Relaxed structures from a DFT study of Y on Al's site next to interstitial H in AlN (P63mc)

They can include metastable forms and reference structures, such as a clean host or a free molecule. Learned potentials proposed many of the starting structures, and made any amorphous part.

A periodic cell (Al79HN80Y, charge +1), relaxed in HSE06:
161
Lattice="-12.419 0 0 6.2095 -5.3776 9.9362 -1.5524 13.4439 0" pbc="T T T"
Al -3.112 1.807 0.001
Al -10.865 4.485 0
Al -4.664 4.485 0.002
Al -1.555 4.485 0.002
Al -9.313 7.168 0.001
Al -6.211 7.176 0.01
Al -3.114 7.158 0.007
H -9.648 -0.197 1.425
N -10.495 -0.679 1.726
N -1.739 -0.781 1.82
N -1.551 9.631 1.819
N -7.722 -0.887 1.883
N -4.687 -0.888 1.89
N -9.277 1.833 1.889
N -6.204 1.806 1.893
N -3.135 1.837 1.893
N -0.01 1.785 1.891
N -10.859 4.463 1.9
N -7.75 4.5 1.898
N -4.671 4.488 1.901
N -1.556 4.476 1.896
N -3.126 7.126 1.902
N 0.022 7.114 1.892
N -9.314 7.162 1.901
N -6.212 7.18 1.908
N -10.879 9.849 1.893
N -7.767 9.858 1.902
N -4.653 9.864 1.9
Y -1.459 11.701 2.358
Al -7.726 0.916 2.492
Al -4.661 0.906 2.478
Al -1.613 0.949 2.485
Al -10.845 1.066 2.531
Al -9.287 3.618 2.487
Al -6.21 3.592 2.486
Al -3.12 3.609 2.484
Al -0.01 3.598 2.481
Al -10.853 6.25 2.489
Al -7.756 6.283 2.492
Al -4.676 6.265 2.494
Al -1.555 6.262 2.479
Al -9.308 8.942 2.485
Al -3.125 8.904 2.48
Al 0.011 8.879 2.481
Al -6.209 8.965 2.49
Al -10.717 11.585 2.531
Al -7.744 11.65 2.485
Al -4.708 11.665 2.481
N -9.319 -1.792 4.387
N -6.215 -1.789 4.378
N -3.105 -1.785 4.379
N -7.762 0.895 4.381
N -4.658 0.898 4.377
N -1.557 0.9 4.38
N 1.55 0.896 4.386
N -9.31 3.585 4.384
N -6.215 3.585 4.386
N -3.106 3.589 4.38
N -0.001 3.579 4.375
N -7.762 6.278 4.395
N -4.665 6.277 4.397
N -1.551 6.271 4.377
N 1.557 6.269 4.386
N -9.321 8.963 4.382
N -6.209 8.965 4.393
N -3.101 8.963 4.378
N -0.003 8.958 4.376
N 0.009 -1.786 4.546
Al -7.753 -0.89 4.984
Al -4.659 -0.892 4.969
Al -1.568 -0.884 5.011
Al 1.567 -0.884 5.044
Al -9.303 1.798 4.98
Al -6.206 1.792 4.968
Al -3.111 1.798 4.97
Al -0.014 1.796 4.983
Al -7.76 4.485 4.977
Al -4.658 4.477 4.962
Al -1.554 4.479 4.965
Al 1.55 4.476 4.964
Al -9.315 7.168 4.975
Al -6.213 7.173 4.982
Al -3.101 7.168 4.96
Al -0.001 7.162 4.965
Al -1.553 9.841 5.011
Al 1.543 9.847 4.979
Al -7.766 9.864 4.96
Al -4.649 9.866 4.96
N -6.215 -3.573 6.851
N -3.093 -3.574 6.857
N 0.002 -3.6 6.896
N 3.097 -3.579 6.866
N -7.763 -0.895 6.87
N -4.66 -0.895 6.863
N -1.563 -0.881 6.894
N 1.569 -0.884 6.909
N -6.211 1.785 6.86
N -3.105 1.793 6.865
N 0 1.792 6.871
N 3.104 1.788 6.864
N -7.764 4.482 6.884
N -4.652 4.471 6.853
N -1.551 4.478 6.861
N 1.548 4.475 6.855
N -9.313 7.17 6.881
N -6.214 7.171 6.905
N -3.095 7.172 6.855
N 0.001 7.171 6.857
Al -0.002 -1.791 7.444
Al -6.2 3.574 7.435
Al -3.1 3.582 7.449
Al 3.092 3.577 7.441
Al -4.632 6.258 7.412
Al -1.545 6.269 7.439
Al 1.541 6.265 7.435
Al -6.208 8.997 7.413
Al 3.102 8.977 7.437
Al -6.209 -1.785 7.452
Al -3.107 -1.781 7.454
Al 3.111 -1.791 7.473
Al -7.762 0.898 7.457
Al -4.655 0.896 7.45
Al -1.555 0.906 7.468
Al 1.552 0.906 7.475
Al -0.002 3.584 7.455
Al -7.776 6.267 7.465
Al -3.106 8.959 7.454
Al 0.003 8.956 7.463
N 4.654 -4.454 9.324
N -4.65 -4.439 9.307
N -3.101 -1.773 9.347
N -0.002 -1.791 9.348
N -4.651 0.893 9.346
N -6.19 3.567 9.325
N 3.082 3.567 9.327
N -4.623 6.26 9.307
N -1.541 6.265 9.335
N 1.533 6.262 9.322
N -1.557 -4.484 9.354
N 1.556 -4.483 9.356
N -6.209 -1.784 9.35
N 3.103 -1.784 9.359
N -1.55 0.907 9.359
N 1.544 0.899 9.361
N 4.655 0.899 9.352
N -3.101 3.583 9.351
N -0.002 3.585 9.352
N -7.766 6.271 9.433
Al -6.166 7.198 9.72
Al -6.214 -3.574 9.916
Al 0.003 -3.579 9.93
Al -3.091 -3.548 9.911
Al -1.544 -0.884 9.933
Al -6.202 1.776 9.931
Al 4.653 4.397 9.89
Al -4.653 4.472 9.915
Al -1.549 4.477 9.934
Al 1.548 4.479 9.932
Al -3.071 7.162 9.905
Al -0.003 7.169 9.932
Al 3.035 7.209 9.891

A periodic cell (Al79HN80Y, charge -1), relaxed in HSE06:
161
Lattice="-12.419 0 0 6.2095 -5.3776 9.9362 -1.5524 13.4439 0" pbc="T T T"
Al -9.28 1.711 0.039
Al -7.75 4.469 0.008
Al -4.655 4.481 -0.001
Al -9.3 7.135 0.009
Al -3.129 7.148 0.001
Al -7.776 9.879 -0.001
Al -9.382 12.617 0.037
Al -6.247 12.559 0.009
H -9.271 0.027 0.606
N -4.649 -0.89 1.906
N -1.556 -0.899 1.892
N -6.202 1.791 1.894
N -3.096 1.792 1.897
N 0.009 1.796 1.895
N -10.871 4.489 1.901
N -7.75 4.494 1.911
N -4.652 4.479 1.902
N -1.553 4.484 1.895
N -9.312 7.163 1.908
N -6.206 7.17 1.899
N -3.113 7.16 1.9
N -0.003 7.176 1.889
N -10.865 9.866 1.885
N -7.757 9.855 1.905
N -4.662 9.86 1.898
N -1.561 9.856 1.889
N -7.718 -0.91 1.968
N -9.301 1.842 1.97
N -10.891 -0.908 2.145
Al -10.848 0.917 2.541
Al -7.76 0.897 2.503
Al -4.653 0.898 2.486
Al -1.541 0.893 2.481
Al -9.312 3.612 2.497
Al -6.209 3.578 2.477
Al -3.098 3.582 2.479
Al 0.001 3.589 2.487
Al -10.875 6.276 2.479
Al -7.754 6.279 2.494
Al -4.664 6.269 2.49
Al -1.551 6.275 2.476
Al -9.316 8.965 2.474
Al -6.21 8.958 2.486
Al -3.11 8.958 2.471
Al 0.001 8.972 2.471
Al -7.74 11.649 2.499
Al -1.583 11.636 2.543
Al -10.843 11.658 2.537
Al -4.659 11.656 2.481
N -9.293 -1.806 4.428
N -6.192 -1.79 4.394
N -3.105 -1.786 4.372
N -0.033 -1.806 4.425
N -7.758 0.902 4.404
N -4.652 0.895 4.387
N -1.548 0.893 4.383
N 1.548 0.925 4.431
N -9.322 3.605 4.395
N -6.211 3.574 4.368
N -3.096 3.579 4.372
N -0.007 3.591 4.387
N -7.759 6.278 4.398
N -4.667 6.27 4.392
N -1.552 6.272 4.365
N 1.539 6.275 4.374
N -9.321 8.962 4.364
N -6.209 8.955 4.391
N -3.101 8.961 4.358
N 0.002 8.964 4.369
Al 1.548 -0.896 4.937
Al -4.657 4.46 4.943
Al -9.33 7.175 4.948
Al -3.098 7.173 4.942
Al -7.774 9.863 4.947
Al -4.646 9.866 4.945
Al -7.749 -0.895 4.977
Al -4.648 -0.899 4.98
Al -1.564 -0.897 4.992
Al -9.31 1.807 4.976
Al -6.205 1.788 4.976
Al -3.099 1.788 4.968
Al -0.007 1.802 4.987
Al -7.76 4.472 4.956
Al -1.557 4.488 4.973
Al 1.545 4.488 4.974
Al -6.212 7.17 5.002
Al -0.009 7.174 4.966
Al -1.551 9.851 4.968
Al 1.553 9.852 4.98
N -6.244 -3.567 6.822
N -3.079 -3.573 6.818
N 0.023 -3.58 6.845
N -7.767 4.447 6.837
N -4.656 4.436 6.818
N -9.351 7.18 6.831
N -3.09 7.184 6.815
N 3.103 -3.589 6.872
N -7.762 -0.888 6.872
N -4.647 -0.906 6.879
N -1.555 -0.897 6.882
N 1.552 -0.894 6.854
N -6.204 1.782 6.873
N -3.1 1.78 6.863
N -0.01 1.799 6.881
N 3.102 1.792 6.871
N -1.563 4.491 6.872
N 1.542 4.484 6.872
N -6.22 7.165 6.936
N -0.017 7.173 6.859
Al 0.007 -1.793 7.445
Al 3.101 -1.789 7.441
Al 1.547 0.892 7.443
Al -6.21 3.579 7.443
Al -7.837 6.233 7.408
Al -4.599 6.226 7.386
Al -6.216 9.041 7.388
Al -3.083 8.974 7.423
Al 3.103 8.962 7.445
Al -6.214 -1.786 7.453
Al -3.095 -1.809 7.49
Al -7.766 0.899 7.453
Al -4.651 0.887 7.459
Al -1.553 0.889 7.467
Al -3.103 3.57 7.455
Al -0.013 3.591 7.463
Al 3.091 3.577 7.455
Al -1.571 6.289 7.48
Al 1.527 6.279 7.455
Al 0 8.962 7.456
N -4.699 -4.186 9.21
N -4.438 6.087 9.207
N 4.382 6.117 9.245
N 4.662 -4.486 9.349
N -1.456 -4.425 9.274
N 0.019 -1.78 9.348
N 3.105 -1.788 9.347
N -6.241 -1.731 9.347
N 1.539 0.885 9.346
N 3.052 3.533 9.35
N -6.22 3.581 9.345
N 1.478 6.272 9.348
N 1.575 -4.474 9.351
N -3.077 -1.797 9.38
N -4.654 0.888 9.356
N -1.542 0.88 9.359
N 4.644 0.911 9.352
N -3.073 3.52 9.35
N -0.017 3.584 9.356
N -1.568 6.297 9.372
Y -6.2 7.181 9.844
Al 0.029 -3.57 9.923
Al 3.113 -3.582 9.933
Al -6.233 -3.509 9.922
Al -4.643 -0.915 9.935
Al 4.642 -0.872 9.935
Al -6.21 1.786 9.928
Al -0.005 1.792 9.935
Al -4.612 4.418 9.916
Al 4.593 4.425 9.921
Al 1.529 4.482 9.93
Al 3.024 7.147 9.925

A periodic cell (Al79HN80Y, charge +1), relaxed in DD-r2SCAN (23.6% exact exchange):
161
Lattice="-12.3744 0 0 6.1872 -5.3583 9.9012 -1.5468 13.3956 0" pbc="T T T"
Al -3.1 1.8 0.001
Al -10.825 4.469 -0.001
Al -4.647 4.468 0.001
Al -1.548 4.468 0.001
Al -9.279 7.142 0
Al -6.188 7.15 0.01
Al -3.102 7.132 0.006
H -9.616 -0.198 1.417
N -10.456 -0.676 1.718
N -1.736 -0.776 1.812
N -1.545 9.591 1.81
N -7.692 -0.884 1.876
N -4.67 -0.885 1.883
N -9.243 1.827 1.882
N -6.181 1.799 1.886
N -3.123 1.83 1.886
N -0.009 1.777 1.884
N -10.82 4.447 1.893
N -7.722 4.484 1.89
N -4.654 4.471 1.894
N -1.549 4.459 1.888
N -9.28 7.137 1.894
N -3.115 7.1 1.894
N 0.023 7.088 1.884
N -6.189 7.154 1.9
N -10.839 9.815 1.886
N -7.738 9.823 1.894
N -4.635 9.828 1.892
Y -1.455 11.658 2.35
Al -7.697 0.913 2.483
Al -4.643 0.902 2.468
Al -1.607 0.946 2.475
Al -10.803 1.061 2.52
Al -9.253 3.604 2.477
Al -6.187 3.579 2.477
Al -3.109 3.595 2.475
Al -0.009 3.584 2.472
Al -10.813 6.227 2.48
Al -4.658 6.242 2.485
Al -1.549 6.239 2.47
Al -7.727 6.26 2.482
Al 0.012 8.846 2.472
Al -9.274 8.91 2.475
Al -6.186 8.932 2.481
Al -3.114 8.871 2.471
Al -10.678 11.545 2.52
Al -7.715 11.608 2.476
Al -4.691 11.623 2.472
N -9.286 -1.786 4.369
N -6.192 -1.783 4.362
N -3.093 -1.779 4.363
N -7.734 0.891 4.364
N -4.641 0.894 4.361
N -1.55 0.896 4.364
N 1.545 0.891 4.369
N -9.275 3.572 4.368
N -6.192 3.572 4.37
N -3.094 3.575 4.364
N 0 3.566 4.359
N -1.545 6.247 4.361
N 1.552 6.246 4.37
N -7.733 6.255 4.379
N -4.648 6.253 4.381
N -9.287 8.93 4.366
N -6.186 8.933 4.377
N -3.089 8.93 4.362
N -0.003 8.925 4.36
N 0.009 -1.781 4.536
Al -6.183 1.786 4.95
Al -4.64 4.461 4.944
Al -1.548 4.463 4.947
Al 1.545 4.459 4.946
Al -3.089 7.142 4.943
Al 0 7.136 4.947
Al -7.738 9.828 4.942
Al -4.632 9.83 4.943
Al -7.725 -0.887 4.965
Al -4.642 -0.889 4.951
Al -1.562 -0.881 4.994
Al 1.563 -0.882 5.026
Al -9.269 1.791 4.961
Al -3.099 1.791 4.952
Al -0.013 1.789 4.964
Al -7.731 4.469 4.959
Al -9.281 7.142 4.957
Al -6.19 7.146 4.964
Al -1.547 9.804 4.994
Al 1.538 9.812 4.96
N -6.192 -3.561 6.827
N -3.081 -3.561 6.833
N 3.087 -3.567 6.84
N -7.735 -0.892 6.845
N -4.642 -0.892 6.838
N -6.188 1.778 6.835
N -3.093 1.787 6.841
N 0.001 1.785 6.846
N 3.094 1.781 6.839
N -4.635 4.455 6.829
N -1.544 4.461 6.836
N 1.543 4.459 6.83
N -3.083 7.146 6.831
N 0.002 7.145 6.832
N 0.003 -3.588 6.873
N -1.557 -0.878 6.87
N 1.565 -0.881 6.884
N -7.735 4.466 6.859
N -9.279 7.144 6.856
N -6.191 7.144 6.88
Al -6.186 -1.779 7.425
Al -3.095 -1.775 7.428
Al -0.001 -1.785 7.418
Al 3.1 -1.785 7.447
Al -7.734 0.894 7.43
Al -4.638 0.892 7.424
Al -1.549 0.902 7.441
Al 1.547 0.903 7.448
Al -6.177 3.561 7.409
Al -3.089 3.568 7.423
Al -0.001 3.571 7.428
Al 3.081 3.564 7.414
Al -7.747 6.244 7.438
Al -4.615 6.235 7.386
Al -1.538 6.246 7.412
Al 1.536 6.242 7.408
Al -3.094 8.927 7.428
Al 0.003 8.924 7.437
Al 3.091 8.945 7.41
Al -6.185 8.964 7.387
N -1.551 -4.468 9.321
N 1.551 -4.468 9.323
N -4.632 -4.424 9.274
N 4.638 -4.438 9.291
N -6.186 -1.778 9.317
N -3.089 -1.767 9.314
N -0.001 -1.785 9.314
N 3.093 -1.778 9.325
N -4.633 0.889 9.312
N -1.543 0.904 9.325
N 1.539 0.896 9.327
N 4.639 0.895 9.319
N -6.167 3.554 9.291
N -3.089 3.569 9.317
N -0.001 3.571 9.318
N 3.071 3.553 9.293
N -4.606 6.237 9.273
N -1.534 6.242 9.301
N 1.528 6.239 9.288
N -7.737 6.248 9.401
Al -6.142 7.172 9.686
Al -6.191 -3.562 9.881
Al 0.004 -3.566 9.895
Al -3.078 -3.535 9.875
Al -1.538 -0.881 9.898
Al -6.179 1.769 9.896
Al 4.637 4.38 9.855
Al -4.636 4.456 9.879
Al -1.543 4.46 9.898
Al 1.544 4.462 9.896
Al -3.058 7.136 9.87
Al -0.002 7.143 9.896
Al 3.024 7.183 9.855

A periodic cell (Al79HN80Y, charge -1), relaxed in DD-r2SCAN (23.6% exact exchange):
161
Lattice="-12.3744 0 0 6.1872 -5.3583 9.9012 -1.5468 13.3956 0" pbc="T T T"
Al -9.245 1.705 0.039
Al -10.812 4.448 0
Al -7.721 4.454 0.009
Al -4.637 4.467 0
Al -1.56 4.491 0
Al -9.265 7.111 0.01
Al -6.191 7.145 0
Al -3.117 7.124 0.002
Al -7.747 9.845 0.001
Al -6.224 12.516 0.01
Al -9.347 12.574 0.037
H -9.235 0.029 0.591
N -4.631 -0.885 1.9
N -1.549 -0.895 1.886
N -6.178 1.787 1.889
N -3.083 1.787 1.892
N 0.01 1.791 1.89
N -10.831 4.474 1.895
N -7.721 4.479 1.906
N -4.634 4.465 1.896
N -1.546 4.47 1.89
N -9.277 7.139 1.902
N -6.183 7.145 1.894
N -3.1 7.136 1.895
N -0.001 7.151 1.883
N -10.824 9.832 1.88
N -7.728 9.821 1.9
N -4.644 9.826 1.892
N -1.554 9.822 1.883
N -7.69 -0.904 1.962
N -9.266 1.835 1.963
N -10.849 -0.903 2.144
Al -10.808 0.916 2.535
Al -7.73 0.896 2.497
Al -4.635 0.896 2.479
Al -1.534 0.891 2.473
Al -9.277 3.599 2.489
Al -6.185 3.567 2.47
Al -3.085 3.571 2.472
Al 0.003 3.577 2.479
Al -4.646 6.249 2.483
Al -10.834 6.255 2.471
Al -7.725 6.257 2.486
Al -1.544 6.254 2.468
Al -9.281 8.934 2.466
Al -6.187 8.927 2.478
Al -3.097 8.927 2.463
Al 0.002 8.941 2.463
Al -10.803 11.617 2.532
Al -7.712 11.609 2.49
Al -4.641 11.616 2.474
Al -1.575 11.596 2.536
N -9.287 8.931 4.349
N -3.088 8.931 4.344
N -9.258 -1.798 4.415
N -6.169 -1.782 4.379
N -3.092 -1.778 4.358
N -0.031 -1.798 4.411
N -7.728 0.9 4.39
N -4.634 0.894 4.373
N -1.541 0.891 4.369
N 1.544 0.924 4.418
N -9.287 3.593 4.38
N -6.188 3.563 4.354
N -3.084 3.568 4.358
N -0.005 3.579 4.373
N -4.649 6.249 4.378
N -7.73 6.257 4.383
N -1.545 6.251 4.351
N 1.535 6.254 4.359
N -6.186 8.924 4.377
N 0.003 8.933 4.355
Al 1.544 -0.892 4.922
Al -4.639 4.446 4.927
Al -7.731 4.457 4.939
Al -3.086 7.149 4.926
Al -0.008 7.149 4.949
Al -9.296 7.151 4.932
Al -7.745 9.83 4.93
Al -4.627 9.832 4.928
Al -7.72 -0.89 4.962
Al -4.63 -0.895 4.964
Al -1.557 -0.892 4.975
Al -9.275 1.802 4.961
Al -6.181 1.784 4.959
Al -3.087 1.783 4.952
Al -0.006 1.797 4.971
Al -1.55 4.474 4.956
Al 1.541 4.473 4.958
Al -6.189 7.145 4.986
Al -1.544 9.818 4.952
Al 1.549 9.818 4.964
N -6.22 -3.552 6.798
N -3.067 -3.559 6.795
N 0.025 -3.565 6.821
N 3.093 -3.575 6.85
N -7.733 -0.883 6.849
N 1.548 -0.889 6.832
N -6.181 1.777 6.85
N -3.087 1.775 6.84
N 3.092 1.787 6.849
N -7.739 4.432 6.814
N -4.638 4.421 6.795
N -1.556 4.476 6.848
N 1.537 4.47 6.848
N -0.015 7.149 6.836
N -9.317 7.155 6.808
N -3.078 7.16 6.791
N -4.629 -0.902 6.855
N -1.548 -0.892 6.858
N -0.009 1.794 6.858
N -6.197 7.141 6.914
Al -6.191 -1.778 7.428
Al 0.009 -1.785 7.42
Al 3.092 -1.781 7.416
Al -7.737 0.898 7.428
Al -4.633 0.885 7.434
Al -1.546 0.887 7.442
Al 1.543 0.89 7.419
Al -6.187 3.567 7.417
Al -3.091 3.559 7.43
Al -0.012 3.58 7.438
Al 3.081 3.565 7.43
Al -7.809 6.211 7.382
Al -4.58 6.205 7.361
Al 1.523 6.258 7.43
Al -3.07 8.943 7.397
Al 0.002 8.931 7.431
Al 3.094 8.931 7.42
Al -6.192 9.011 7.364
Al -3.083 -1.801 7.464
Al -1.564 6.268 7.455
N -1.448 -4.407 9.241
N -4.681 -4.166 9.177
N -4.418 6.065 9.174
N 4.363 6.094 9.211
N 1.571 -4.456 9.319
N 4.647 -4.469 9.317
N -3.064 -1.788 9.348
N 0.021 -1.772 9.317
N 3.096 -1.78 9.316
N -6.217 -1.723 9.316
N -4.636 0.887 9.324
N -1.535 0.879 9.327
N 1.535 0.884 9.315
N 4.629 0.909 9.32
N -3.06 3.508 9.318
N 3.042 3.521 9.318
N -6.197 3.57 9.313
N -0.016 3.573 9.324
N -1.56 6.276 9.339
N 1.473 6.251 9.316
Y -6.179 7.156 9.81
Al 0.031 -3.555 9.89
Al 3.104 -3.568 9.899
Al -6.209 -3.494 9.888
Al -6.187 1.781 9.895
Al -4.593 4.404 9.882
Al 4.577 4.41 9.887
Al 1.525 4.467 9.897
Al 3.013 7.122 9.891

A periodic cell (Al79HN80Y, charge +1), relaxed in r2SCAN:
161
Lattice="-12.4284 0 0 6.2142 -5.3816 9.9578 -1.5535 13.4541 0" pbc="T T T"
Al -3.113 1.808 0.002
Al -10.872 4.488 0
Al -4.667 4.488 0.002
Al -1.555 4.488 0.002
Al -9.319 7.173 0.001
Al -6.215 7.181 0.01
Al -3.115 7.163 0.007
H -9.656 -0.199 1.428
N -10.503 -0.68 1.728
N -1.742 -0.781 1.822
N -1.552 9.636 1.82
N -7.726 -0.888 1.887
N -4.689 -0.889 1.893
N -9.284 1.834 1.892
N -6.208 1.807 1.896
N -3.136 1.837 1.896
N -0.009 1.787 1.893
N -10.867 4.467 1.902
N -7.755 4.503 1.9
N -4.674 4.491 1.903
N -1.556 4.479 1.898
N -3.128 7.132 1.904
N 0.023 7.12 1.894
N -9.32 7.168 1.903
N -6.216 7.185 1.91
N -10.886 9.857 1.895
N -7.772 9.865 1.904
N -4.656 9.871 1.902
Y -1.461 11.709 2.371
Al -7.731 0.917 2.498
Al -4.664 0.906 2.484
Al -1.613 0.949 2.49
Al -10.852 1.065 2.536
Al -9.294 3.62 2.492
Al -6.214 3.595 2.491
Al -3.122 3.61 2.49
Al -0.009 3.601 2.487
Al -10.861 6.255 2.495
Al -7.761 6.287 2.497
Al -4.678 6.269 2.499
Al -1.556 6.266 2.485
Al -9.314 8.949 2.49
Al -3.128 8.911 2.486
Al 0.012 8.886 2.487
Al -6.213 8.971 2.495
Al -10.725 11.594 2.536
Al -7.749 11.658 2.491
Al -4.711 11.673 2.487
N -9.326 -1.794 4.394
N -6.218 -1.791 4.386
N -3.106 -1.787 4.387
N -7.767 0.895 4.388
N -4.661 0.898 4.385
N -1.557 0.899 4.388
N 1.551 0.896 4.394
N -9.316 3.588 4.392
N -6.219 3.588 4.394
N -3.108 3.591 4.387
N 0 3.582 4.383
N -7.767 6.282 4.402
N -4.668 6.281 4.404
N -1.552 6.275 4.384
N 1.559 6.274 4.394
N -9.327 8.969 4.39
N -6.213 8.972 4.4
N -3.103 8.969 4.386
N -0.003 8.965 4.385
N 0.008 -1.789 4.563
Al -7.758 -0.891 4.994
Al -4.662 -0.893 4.98
Al -1.569 -0.885 5.024
Al -9.31 1.799 4.99
Al -6.21 1.794 4.979
Al -3.113 1.799 4.981
Al -0.013 1.797 4.994
Al -7.765 4.488 4.988
Al -4.66 4.481 4.973
Al -1.555 4.482 4.976
Al 1.552 4.479 4.976
Al -9.321 7.173 4.986
Al -6.217 7.177 4.992
Al -3.103 7.173 4.972
Al 0 7.167 4.976
Al -1.554 9.847 5.024
Al -7.771 9.871 4.972
Al -4.653 9.873 4.972
Al 1.545 9.854 4.99
Al 1.569 -0.886 5.055
N -6.219 -3.577 6.865
N -3.095 -3.577 6.871
N 0.003 -3.604 6.911
N 3.101 -3.583 6.879
N -7.768 -0.896 6.883
N -4.662 -0.896 6.876
N -1.564 -0.882 6.909
N 1.571 -0.885 6.923
N -6.215 1.786 6.874
N -3.107 1.794 6.879
N 0.001 1.792 6.884
N 3.107 1.789 6.877
N -7.769 4.485 6.896
N -4.655 4.474 6.867
N -1.551 4.481 6.874
N 1.549 4.478 6.868
N -9.32 7.175 6.894
N -6.218 7.176 6.915
N -3.097 7.177 6.869
N 0.002 7.176 6.87
Al -4.636 6.263 7.429
Al -6.212 9.002 7.43
Al -6.213 -1.787 7.468
Al -3.109 -1.783 7.471
Al -0.002 -1.793 7.461
Al 3.114 -1.793 7.49
Al -7.767 0.898 7.474
Al -4.658 0.896 7.467
Al -1.556 0.906 7.485
Al 1.554 0.907 7.491
Al -6.204 3.577 7.452
Al -3.102 3.584 7.466
Al -0.001 3.587 7.471
Al 3.095 3.58 7.457
Al -7.78 6.272 7.48
Al -1.545 6.274 7.455
Al 1.543 6.269 7.451
Al -3.107 8.965 7.471
Al 0.004 8.962 7.48
Al 3.105 8.983 7.453
N 4.658 -4.458 9.343
N -4.653 -4.444 9.326
N -6.194 3.57 9.343
N 3.085 3.569 9.346
N -4.626 6.265 9.325
N 1.535 6.266 9.341
N -1.557 -4.488 9.373
N 1.558 -4.487 9.375
N -6.213 -1.786 9.369
N -3.103 -1.775 9.366
N -0.001 -1.793 9.367
N 3.107 -1.786 9.378
N -4.653 0.893 9.364
N -1.55 0.908 9.378
N 1.546 0.9 9.379
N 4.659 0.899 9.371
N -3.103 3.585 9.369
N -0.001 3.587 9.37
N -7.771 6.275 9.449
N -1.541 6.269 9.354
Al -6.171 7.202 9.744
Al -6.218 -3.578 9.938
Al -3.092 -3.551 9.933
Al 4.657 4.402 9.912
Al -4.656 4.476 9.936
Al -3.072 7.167 9.928
Al 3.039 7.213 9.912
Al 0.004 -3.582 9.953
Al -1.544 -0.885 9.955
Al -6.206 1.778 9.953
Al -1.55 4.48 9.955
Al 1.55 4.482 9.953
Al -0.002 7.174 9.954

A periodic cell (Al79HN80Y, charge -1), relaxed in r2SCAN:
161
Lattice="-12.4284 0 0 6.2142 -5.3816 9.9578 -1.5535 13.4541 0" pbc="T T T"
Al -9.285 1.71 0.04
Al -3.097 1.798 -0.001
Al -10.859 4.467 0.001
Al -7.755 4.473 0.01
Al -4.657 4.486 0.001
Al -1.567 4.51 0.001
Al -9.306 7.142 0.011
Al -6.218 7.176 0.001
Al -3.13 7.155 0.003
Al -7.781 9.888 0.001
Al -9.389 12.63 0.038
Al -6.251 12.57 0.01
H -9.273 0.03 0.592
N -4.651 -0.889 1.91
N -1.556 -0.899 1.896
N -6.205 1.794 1.899
N -3.097 1.794 1.902
N 0.011 1.799 1.9
N -10.878 4.493 1.905
N -7.755 4.498 1.915
N -4.654 4.484 1.906
N -1.552 4.489 1.9
N -9.318 7.17 1.912
N -6.21 7.177 1.904
N -3.113 7.167 1.904
N -0.001 7.182 1.893
N -10.872 9.875 1.89
N -7.761 9.864 1.909
N -4.664 9.869 1.902
N -1.56 9.865 1.893
N -7.724 -0.908 1.972
N -9.307 1.843 1.974
N -10.896 -0.907 2.156
Al -7.764 0.9 2.513
Al -4.655 0.9 2.494
Al -1.541 0.895 2.489
Al -9.317 3.615 2.504
Al -6.212 3.582 2.485
Al -3.099 3.586 2.487
Al 0.003 3.593 2.494
Al -10.881 6.282 2.486
Al -7.759 6.284 2.501
Al -4.666 6.276 2.497
Al -1.551 6.281 2.483
Al -9.322 8.973 2.481
Al -6.214 8.966 2.493
Al -3.11 8.967 2.478
Al 0.002 8.98 2.478
Al -10.849 11.667 2.548
Al -7.745 11.659 2.506
Al -4.662 11.667 2.489
Al -10.856 0.92 2.551
Al -1.581 11.647 2.551
N -9.298 -1.806 4.44
N -6.196 -1.79 4.403
N -3.106 -1.786 4.382
N -0.031 -1.805 4.435
N -7.762 0.904 4.415
N -4.655 0.897 4.397
N -1.547 0.895 4.393
N 1.551 0.928 4.443
N -9.327 3.608 4.404
N -6.215 3.579 4.378
N -3.097 3.583 4.382
N -0.005 3.595 4.397
N -7.764 6.284 4.406
N -4.669 6.276 4.401
N -1.551 6.278 4.375
N 1.542 6.281 4.383
N -9.327 8.971 4.373
N -6.213 8.964 4.4
N -3.102 8.97 4.368
N 0.004 8.972 4.379
Al -7.753 -0.894 4.992
Al -4.65 -0.899 4.993
Al -1.564 -0.896 5.004
Al 1.551 -0.896 4.952
Al -9.316 1.81 4.991
Al -6.208 1.791 4.989
Al -3.1 1.791 4.981
Al -0.006 1.804 5.001
Al -7.765 4.477 4.968
Al -4.659 4.465 4.956
Al -1.556 4.493 4.985
Al 1.548 4.493 4.987
Al -9.336 7.182 4.961
Al -6.216 7.176 5.013
Al -3.1 7.181 4.956
Al -0.008 7.181 4.978
Al -7.779 9.872 4.96
Al -4.648 9.875 4.958
Al -1.55 9.861 4.981
Al 1.556 9.86 4.993
N -6.247 -3.568 6.837
N -3.08 -3.574 6.833
N -4.659 4.441 6.833
N -9.357 7.186 6.846
N -3.091 7.191 6.83
N 0.026 -3.581 6.859
N 3.107 -3.59 6.888
N -7.766 -0.887 6.888
N -4.649 -0.905 6.893
N -1.555 -0.896 6.897
N 1.555 -0.893 6.87
N -6.208 1.785 6.888
N -3.101 1.783 6.879
N -0.009 1.802 6.896
N 3.106 1.794 6.887
N -7.772 4.451 6.852
N -1.562 4.495 6.887
N 1.544 4.489 6.887
N -6.224 7.172 6.949
N -0.015 7.18 6.874
Al -7.842 6.239 7.426
Al -4.602 6.233 7.404
Al -6.219 9.048 7.407
Al -3.083 8.983 7.44
Al -6.217 -1.786 7.472
Al -3.096 -1.809 7.507
Al 0.009 -1.793 7.464
Al 3.106 -1.789 7.46
Al -7.77 0.901 7.472
Al -4.653 0.889 7.478
Al -1.553 0.891 7.485
Al 1.55 0.894 7.463
Al -6.214 3.583 7.46
Al -3.104 3.575 7.473
Al -0.012 3.595 7.482
Al 3.094 3.581 7.473
Al -1.571 6.295 7.498
Al 1.53 6.285 7.473
Al 0.002 8.97 7.474
Al 3.107 8.97 7.463
N -4.701 -4.187 9.229
N -4.439 6.093 9.226
N -1.453 -4.425 9.292
N 4.383 6.121 9.262
N 1.578 -4.475 9.372
N 4.667 -4.488 9.369
N -3.078 -1.798 9.4
N 0.021 -1.78 9.369
N 3.109 -1.788 9.368
N -6.243 -1.732 9.368
N -4.656 0.89 9.376
N -1.542 0.883 9.38
N 1.542 0.888 9.367
N 4.649 0.912 9.372
N -3.074 3.525 9.37
N 3.056 3.537 9.37
N -6.224 3.585 9.365
N -0.016 3.588 9.376
N -1.568 6.304 9.392
N 1.48 6.278 9.368
Al 0.031 -3.57 9.947
Al -6.236 -3.511 9.946
Al -4.615 4.424 9.939
Al 4.598 4.43 9.944
Y -6.207 7.187 9.872
Al 3.027 7.154 9.948
Al -6.214 1.789 9.952
Al 1.532 4.486 9.954
